Relaxed point defects in Ta3Al2N (P4132)

Each is one defect in a periodic cell, named by the atoms that it adds and removes. Nearby atoms may have rearranged, and its site needn't be the most stable one. Unless it was free, the lattice is the bulk crystal's, which may come from another functional.

One interstitial He atom (Al16HeN8Ta24), relaxed in r2SCAN with the lattice free:
49
Lattice="-7.0043 -0.0036 -7.0037 0.0185 7.0253 -7.0186 7.0209 -7.027 -0.0202" pbc="T T T"
Al -1.247 2.249 -12.802
Ta -3.206 4.401 -11.986
Al -5.786 5.734 -11.783
Ta -1.431 -0.331 -11.409
N -4.38 2.625 -11.424
Ta 0.875 1.42 -10.855
Ta -2.621 2.073 -10.243
Al 2.982 -0.509 -10.061
N -0.882 0.863 -9.663
Ta -4.949 3.818 -9.662
Al -2.271 -2.272 -9.278
Al -2.243 4.814 -9.348
Ta 0.306 -0.904 -9.112
Ta -0.32 -4.402 -8.482
Ta -0.335 2.62 -8.468
Al 2.255 1.246 -8.304
Al -4.758 1.256 -8.246
N 0.872 -2.658 -7.911
Ta -2.082 0.305 -7.905
Ta 4.937 0.319 -7.936
N 0.846 4.388 -7.912
Al -2.988 3.081 -7.711
Ta -4.416 -1.456 -7.355
Ta 2.628 -1.462 -7.363
Ta -0.882 -2.095 -6.713
Ta -0.917 4.92 -6.717
Al 0.539 0.446 -6.555
Al 0.477 -6.534 -6.535
N -2.628 -0.918 -6.177
N 4.398 -0.867 -6.194
Ta 1.448 3.177 -6.182
Ta 1.413 -3.827 -6.127
Al -1.076 2.211 -5.802
He -3.039 2.412 -5.835
Ta -3.908 0.709 -5.558
Ta 3.189 0.845 -5.592
Ta 3.769 -2.495 -4.912
Al 1.239 -1.261 -4.763
N 2.632 -4.384 -4.426
Ta -1.452 -0.303 -4.418
Al -0.513 -3.022 -4.037
Al 6.47 -3.027 -4.045
Ta 0.871 1.432 -3.847
Ta 4.324 -4.967 -3.204
Al 2.984 -0.49 -3.015
N -0.907 0.888 -2.656
Ta 2.032 -3.198 -2.64
Ta 0.29 -0.872 -2.084
Al 3.984 -4.029 -0.531

One interstitial O atom (Al32N16OTa48), relaxed in r2SCAN with the lattice free:
97
Lattice="7.0137 7.023 -7.0095 -7.0139 7.0083 -7.0245 -6.9989 7.0133 7.0145" pbc="T T T"
Ta -1.435 13.721 -11.41
Al -0.499 11.034 -11.031
Ta -2.619 16.117 -10.209
Ta 2.075 10.846 -9.651
Al -2.254 11.787 -9.287
Ta 0.323 13.151 -9.098
Ta -0.308 9.65 -8.465
Al -4.738 8.295 -8.268
Al -4.763 15.295 -8.281
N 0.882 11.409 -7.892
Ta -2.062 14.366 -7.906
Al -3.007 10.032 -7.541
Al -3.014 17.05 -7.531
Ta -4.393 12.604 -7.364
Ta -0.884 11.953 -6.706
Al -6.507 7.538 -6.515
Al 0.509 7.51 -6.527
Al -6.515 14.527 -6.534
N -2.659 13.169 -6.188
Ta -5.561 17.236 -6.19
N 4.366 6.133 -6.107
Ta -5.581 10.222 -6.148
Ta 1.427 10.215 -6.132
Al -1.274 9.241 -5.804
Al -8.244 16.284 -5.753
Ta -3.811 7.892 -5.587
Ta 3.184 7.917 -5.563
Ta -3.838 14.924 -5.598
Ta -3.231 11.394 -5.016
Al -5.759 5.761 -4.781
Al 1.253 5.759 -4.766
Al -5.769 12.781 -4.782
Ta -1.429 13.74 -4.527
Ta -1.434 6.686 -4.403
N -4.386 9.641 -4.399
N 2.627 9.665 -4.364
Ta -8.436 13.707 -4.392
N -4.388 16.678 -4.403
Al -0.504 10.901 -4.078
Al -7.511 11.02 -4.023
Ta -6.123 8.444 -3.836
Ta 0.864 8.454 -3.828
Ta -6.126 15.475 -3.842
Ta -2.636 9.081 -3.203
Ta -9.615 16.104 -3.2
Ta -2.617 16.093 -3.202
O -0.978 12.32 -3.058
Al -4.009 6.506 -3.025
Al 3.003 6.527 -3.011
Al -10.996 13.534 -3.007
Al -4.015 13.53 -3.034
N -0.902 7.868 -2.656
Ta -4.942 10.845 -2.658
Ta 2.071 3.835 -2.637
N -7.882 7.889 -2.648
Ta 2.073 10.834 -2.6
N -7.874 14.903 -2.637
N -0.943 14.897 -2.635
Al -2.257 4.752 -2.262
Al -9.257 11.775 -2.264
Al -2.37 11.687 -2.152
Ta 0.317 6.155 -2.071
Ta -6.688 13.15 -2.082
Ta 0.415 13.374 -1.967
Ta -7.319 9.655 -1.462
Ta -0.298 2.6 -1.437
Ta -0.306 9.549 -1.409
Al -4.762 8.259 -1.268
Al -4.74 15.287 -1.264
N 0.772 11.442 -0.979
N 0.862 4.389 -0.891
Ta -2.079 7.315 -0.882
N -6.109 11.395 -0.886
Ta -9.062 14.348 -0.875
Ta -2.07 14.387 -0.788
Al -3.009 3.013 -0.501
Al -3.001 9.97 -0.461
Ta -4.37 5.575 -0.333
Ta -11.403 12.606 -0.33
Ta -4.355 12.592 -0.332
Ta -0.88 4.946 0.315
Ta -7.87 11.95 0.308
Ta -0.855 11.975 0.33
Al -6.512 7.515 0.475
N -2.624 6.139 0.884
Ta -5.569 10.204 0.878
N -9.63 13.134 0.856
Al -8.265 9.28 1.224
Al -1.256 2.263 1.254
Ta -3.815 7.895 1.44
Ta -3.177 4.381 2.07
Ta -10.19 11.394 2.062
Ta -3.18 11.394 2.073
Al -5.704 5.768 2.232
N -4.375 9.638 2.642
Al -7.506 11.017 2.998
Ta -6.148 8.464 3.159

One interstitial C atom (Al32CN16Ta48), relaxed in r2SCAN with the lattice free:
97
Lattice="-7.0479 -6.981 -7.0447 -7.0121 -6.9893 7.017 -7.0312 7.0002 7.0088" pbc="T T T"
Ta -8.504 -7.353 -4.403
Ta -6.331 -5.499 -3.864
Ta -9.645 -4.915 -3.231
Al -11.04 -7.503 -3.04
N -7.957 -6.156 -2.619
Ta -4.958 -3.255 -2.494
Al -9.299 -2.244 -2.275
Ta -7.383 -4.37 -1.424
Al -11.782 -5.748 -1.273
Ta -9.103 -6.698 -0.863
N -13.17 -2.6 -0.893
N -6.165 -2.6 -0.843
Al -10.044 -3.989 -0.507
Ta -11.414 -8.426 -0.366
Ta -11.409 -1.432 -0.347
Ta -4.376 -1.417 -0.296
Ta -7.931 -2.071 0.305
Al -13.541 -6.509 0.49
Al -13.55 0.518 0.468
Al -6.529 0.51 0.496
Ta -12.64 -10.795 0.668
Ta -5.555 -3.853 0.827
N -9.665 -7.935 0.883
Ta -12.604 -3.803 0.868
N -2.613 -0.889 0.871
N -9.671 -0.839 0.863
Al -15.299 -4.754 1.233
Al -8.286 -4.778 1.243
Ta -10.881 -6.196 1.445
Ta -3.816 0.863 1.427
Ta -10.82 0.887 1.457
Ta -10.251 -9.67 2.032
Ta -10.241 -2.569 2.08
Ta -3.172 -2.648 2.065
Al -12.798 -8.286 2.23
Al -5.748 -1.266 2.242
Al -12.819 -1.232 2.242
N -12.42 -10.331 2.575
Ta -15.469 -7.327 2.594
Ta -8.45 -7.33 2.603
N -11.394 -4.381 2.592
Ta -8.415 -0.343 2.612
N -4.382 2.609 2.634
Al -14.572 -9.979 2.985
Al -14.555 -3.001 2.988
Al -7.519 -3.021 2.983
Ta -13.16 -5.568 3.175
Ta -6.135 -5.59 3.179
Ta -6.141 1.437 3.171
C -11.385 1.617 3.576
Ta -9.669 -4.957 3.8
Ta -16.69 -4.944 3.785
Ta -9.453 2.035 3.85
Al -18.068 -7.495 3.97
Al -11.047 -7.525 4.011
Al -11.018 -0.481 3.992
N -7.901 -6.158 4.358
N -14.932 -6.127 4.351
Ta -11.979 -3.184 4.353
Ta -4.913 -3.231 4.402
N -7.806 0.82 4.419
Ta -4.935 3.806 4.394
Al -16.321 -2.279 4.745
Al -9.28 -2.253 4.739
Al -9.287 4.719 4.735
Ta -13.769 -0.918 4.929
Ta -6.667 -0.9 4.922
Ta -13.728 -7.841 4.956
Ta -7.378 -4.393 5.51
Ta -14.364 -4.375 5.555
Ta -7.261 2.607 5.632
Al -18.819 -5.755 5.715
Al -11.789 -5.755 5.746
Al -11.787 1.24 5.722
Ta -16.125 -6.667 6.108
Ta -9.092 -6.702 6.114
N -13.153 -2.626 6.129
N -6.164 -2.62 6.07
Ta -9.037 0.301 6.172
Al -17.09 -4.023 6.543
Al -10.034 -4.004 6.493
Al -9.998 2.973 6.53
Ta -11.4 -1.421 6.661
Ta -14.917 -2.087 7.319
Ta -7.927 -2.081 7.29
Ta -7.881 4.925 7.338
Al -13.542 0.486 7.493
Ta -12.591 -3.812 7.877
N -9.655 -0.889 7.892
Al -8.284 -4.746 8.235
Al -15.334 -4.737 8.275
Ta -10.84 0.857 8.454
Ta -10.218 -2.629 9.077
Al -12.78 -1.254 9.256
N -11.418 2.615 9.631
Al -14.523 -2.993 10.01
Ta -13.713 -0.883 11.949

One interstitial B atom (Al32BN16Ta48), relaxed in r2SCAN with the lattice free:
97
Lattice="-7.0372 -7.0133 -7.028 -7.0226 -7.0029 7.0029 -7.0372 7.028 7.0133" pbc="T T T"
Al -6.537 -6.505 -6.518
Ta -8.49 -7.33 -4.361
N -4.431 -4.379 -4.37
Ta -6.154 -5.569 -3.834
Ta -9.672 -4.924 -3.211
N -7.877 -6.105 -2.644
Ta -4.956 -3.174 -2.624
Ta -7.352 -4.359 -1.439
Al -11.829 -5.737 -1.278
Ta -9.132 -6.683 -0.979
N -6.154 -2.614 -0.878
Al -10.053 -3.997 -0.518
Ta -11.619 -8.418 -0.346
Ta -11.442 -1.416 -0.323
Ta -4.393 -1.431 -0.321
N -9.665 -8.844 -0.106
Ta -7.915 -2.056 0.304
Al -13.594 -6.476 0.487
Al -6.54 -6.515 0.501
Ta -12.637 -10.831 0.856
B -9.665 -7.791 0.947
Ta -12.645 -3.787 0.868
Ta -5.597 -3.812 0.877
N -9.684 -0.858 0.864
N -2.624 -0.871 0.877
Al -15.318 -11.755 1.239
Al -8.307 -4.761 1.24
Ta -10.911 -6.011 1.402
Ta -10.856 0.931 1.418
Ta -3.831 0.873 1.443
Ta -10.228 -2.617 2.05
Ta -10.199 -9.717 2.055
Ta -3.194 -2.624 2.059
Al -12.79 -8.237 2.223
Al -12.808 -1.225 2.243
Al -5.777 -1.245 2.244
Ta -15.511 -7.298 2.622
N -4.391 -4.373 2.631
Ta -8.478 -0.292 2.609
N -4.382 2.636 2.641
Ta -8.419 -7.336 2.727
N -11.448 -4.33 2.653
Al -14.56 -9.987 2.99
Al -14.565 -2.983 2.993
Al -7.544 -2.992 2.984
Ta -13.182 -5.555 3.181
Ta -6.149 -5.557 3.183
Ta -6.154 1.453 3.188
Ta -16.703 -4.898 3.825
Ta -9.665 -4.927 3.811
Ta -9.674 2.082 3.825
Al -18.067 -7.481 3.995
Al -11.024 -7.498 3.977
Al -11.05 -0.471 3.997
Al -4.037 -0.496 4.006
N -14.94 -6.107 4.365
N -7.883 -6.085 4.408
Ta -11.969 -3.156 4.38
Ta -4.972 -3.173 4.36
N -7.926 0.906 4.371
Ta -4.949 3.843 4.392
Al -16.315 -9.24 4.744
Al -16.32 -2.231 4.719
Al -9.3 -2.232 4.747
Ta -13.734 -7.861 4.926
Ta -13.731 -0.854 4.921
Ta -6.771 -0.855 4.894
Ta -14.359 -4.379 5.565
Ta -7.362 -4.358 5.582
Ta -7.359 2.657 5.578
Al -11.786 -5.754 5.746
Al -18.84 -5.73 5.741
Al -11.808 1.28 5.764
Ta -16.137 -6.679 6.115
Ta -9.102 -6.688 6.121
N -13.118 -2.637 6.107
N -6.213 -2.631 6.101
Ta -9.114 0.352 6.135
N -6.154 4.399 6.134
Al -17.085 -4.004 6.493
Al -10.031 -3.991 6.507
Al -10.053 3.034 6.512
Ta -11.434 -1.397 6.71
Ta -14.749 -2.056 7.333
Ta -7.896 -2.028 7.341
Ta -7.903 4.97 7.333
Al -13.554 -6.494 7.493
Ta -12.56 -3.844 7.883
N -9.665 -0.855 7.883
Al -15.293 -4.732 8.243
Al -8.301 2.285 8.27
Ta -10.857 0.912 8.454
Ta -10.217 -2.603 9.09
Al -12.774 -1.223 9.275
Al -14.539 -2.988 10.014
Al -16.315 -2.229 11.754
Ta -13.723 -0.842 11.964

One interstitial F atom (Al32FN16Ta48), relaxed in r2SCAN with the lattice free:
97
Lattice="-7.0192 -7.0067 -7.0295 -6.9974 -7.0141 7.0151 -7.0149 7.0242 7.0076" pbc="T T T"
Al -6.531 -6.495 -6.506
Ta -8.456 -7.343 -4.399
Ta -6.128 -5.591 -3.842
Ta -9.656 -4.955 -3.178
Al -11.023 -7.518 -3.017
N -7.889 -6.142 -2.66
Ta -4.949 -3.194 -2.642
Al -9.254 -2.273 -2.252
Ta -7.319 -4.409 -1.444
Al -11.767 -5.789 -1.232
Ta -9.07 -6.718 -0.885
N -6.136 -2.649 -0.892
Al -9.99 -4.04 -0.478
Ta -11.392 -8.461 -0.336
Ta -11.416 -1.421 -0.326
Ta -4.396 -1.44 -0.312
Ta -7.87 -2.079 0.316
Al -6.538 -6.468 0.436
Al -13.535 -6.521 0.492
Al -6.502 0.473 0.492
Ta -12.569 -3.83 0.807
Ta -12.591 -10.833 0.872
N -9.65 -7.903 0.864
Ta -5.572 -3.829 0.878
N -9.648 -0.903 0.856
N -2.652 -0.881 0.891
Al -8.27 -4.755 1.26
Ta -10.844 -6.153 1.443
Ta -10.848 0.865 1.418
Ta -3.823 0.911 1.453
Ta -10.224 -9.639 2.061
Ta -10.203 -2.636 2.065
Ta -3.184 -2.649 2.07
Al -12.779 -8.267 2.243
Al -12.787 -1.256 2.229
Al -5.761 -1.263 2.259
Ta -15.46 -7.337 2.61
Ta -8.475 -7.302 2.611
N -11.421 -4.373 2.61
Ta -8.457 -0.331 2.615
N -11.398 2.633 2.606
Al -14.519 -10.027 2.997
Al -14.536 -3.01 2.98
Al -7.514 -3.01 3.013
Ta -13.152 -5.583 3.176
Ta -6.14 -5.597 3.172
Ta -6.134 1.423 3.192
Ta -16.652 -4.94 3.804
Ta -9.667 -4.937 3.83
Ta -9.65 2.067 3.808
Al -18.003 -7.517 3.993
Al -11.028 -7.517 4.005
Al -11.023 -0.508 3.983
N -14.902 -6.151 4.366
N -7.941 -6.101 4.368
Ta -11.958 -3.196 4.384
Ta -4.939 -3.202 4.38
N -7.91 0.846 4.365
Ta -4.8 3.656 4.63
Al -16.287 -2.25 4.734
Al -9.257 -9.257 4.752
Al -9.272 -2.262 4.758
Ta -13.698 -7.9 4.93
Ta -13.712 -0.872 4.913
Ta -6.696 -0.882 4.946
Ta -14.35 -4.388 5.544
Ta -7.311 -4.413 5.595
Ta -7.344 2.549 5.594
Al -18.794 -5.753 5.745
Al -11.775 -5.758 5.749
Al -11.758 1.259 5.731
Ta -16.092 -6.713 6.123
N -13.171 -2.616 6.103
N -6.14 -2.639 6.136
Ta -9.087 0.296 6.145
N -6.205 4.397 6.092
Ta -9.102 -6.69 6.167
Al -17.047 -4.004 6.484
Al -10.022 -4.008 6.525
Al -10.013 3.011 6.502
Ta -11.403 -1.44 6.674
Ta -14.903 -2.069 7.315
Ta -7.885 -2.083 7.343
Ta -7.893 4.944 7.317
Ta -12.588 -3.853 7.803
N -9.65 -0.903 7.899
Al -15.289 -4.828 8.182
Al -8.275 -4.759 8.281
Al -8.265 2.242 8.264
Ta -10.838 0.876 8.439
Ta -10.212 -2.664 9.078
Al -12.767 -1.138 9.081
N -11.396 2.621 9.644
N -11.489 -4.299 9.69
Al -14.707 -3.138 9.89
F -13.228 -2.262 10.538
Ta -13.73 -0.681 12.05

One interstitial P atom (Al32N16PTa48), relaxed in r2SCAN with the lattice free:
97
Lattice="7.0458 7.0458 7.0214 -7.0214 7.0458 -7.0458 -7.0458 7.0214 7.0458" pbc="T T T"
Al -5.747 5.793 -4.804
Ta -6.089 8.474 -3.905
Al -3.99 6.549 -3.039
Ta -4.831 10.91 -2.924
N -7.897 7.926 -2.713
Al -2.246 4.8 -2.262
Ta -7.316 9.54 -1.499
Al -4.76 8.322 -1.299
P -6.037 11.539 -1
Ta -2.052 7.381 -0.897
Al -2.983 10.105 -0.558
Al -2.992 3.039 -0.502
Ta -11.376 12.61 -0.36
Ta -4.112 12.745 -0.37
Ta -4.385 5.61 -0.327
Ta -0.851 4.984 0.295
Ta -8.036 12.038 0.279
Ta -0.86 12.022 0.259
Al -6.515 7.487 0.5
N -7.505 10.071 0.468
N -2.631 6.16 0.851
N -9.65 13.253 0.86
N -2.523 13.283 0.911
Ta -5.538 10.26 0.999
Al -1.224 2.286 1.244
Al -1.234 9.331 1.208
Ta -3.824 7.923 1.41
Ta -10.859 14.922 1.391
Ta -3.775 15.003 1.424
Al -8.511 9.066 1.474
Ta -3.174 4.391 2.062
Ta -10.262 11.445 2.083
Ta -3.132 11.487 2.065
Al 1.287 5.816 2.208
Al -5.737 12.816 2.218
Al -5.755 5.755 2.256
Ta -1.439 6.755 2.583
N -4.323 9.679 2.614
Ta -8.447 13.752 2.617
Ta -1.382 13.763 2.639
Al -0.45 4.052 2.992
Al -0.467 11.086 2.98
Ta 0.915 8.545 3.134
Al -7.536 11.061 3.053
Ta -6.131 8.456 3.225
Ta -6.14 15.524 3.159
Ta -2.654 9.148 3.822
Ta -9.619 16.137 3.784
Ta -2.608 16.175 3.809
Al -4.005 6.533 3.999
Al 3.068 6.577 3.963
Al -3.998 13.586 3.99
N -0.927 8.007 4.303
Ta -4.966 10.9 4.339
N -7.888 7.91 4.398
Ta 2.105 10.902 4.377
N -7.888 14.945 4.38
Ta -4.92 17.913 4.37
Al -2.233 11.829 4.746
Al -2.233 4.793 4.769
Ta 0.355 6.418 4.84
Ta -6.709 13.191 4.93
Ta 0.369 13.246 4.951
Ta -7.338 9.696 5.596
Ta -0.274 9.67 5.564
Ta -7.332 16.725 5.556
Al 2.307 8.331 5.743
Al -4.775 15.33 5.74
Al -4.761 8.297 5.756
Ta -2.081 7.398 6.099
Ta 5.036 7.406 6.115
N -6.126 11.426 6.141
N 0.896 11.445 6.111
Ta -2.074 14.36 6.116
N -6.131 18.495 6.135
Al -2.995 10.063 6.499
Al -3.044 17.086 6.5
Ta -4.392 12.635 6.684
Ta -0.834 11.989 7.322
Al -6.514 7.535 7.522
Al 0.543 7.547 7.48
Al -6.535 14.584 7.5
Ta 1.475 10.245 7.882
Ta -5.579 10.256 7.915
N -2.62 13.187 7.872
Ta -5.587 17.284 7.865
Al -1.223 9.296 8.254
Ta -3.851 14.947 8.441
Ta -3.149 11.445 9.041
N -4.318 9.604 9.579
N 2.651 9.688 9.661
Ta -1.41 13.725 9.66
N -4.389 16.734 9.651
Al -0.47 11.041 10.022
Ta -2.629 16.166 10.882
Al -2.224 11.818 11.769
Ta 0.347 13.184 11.971
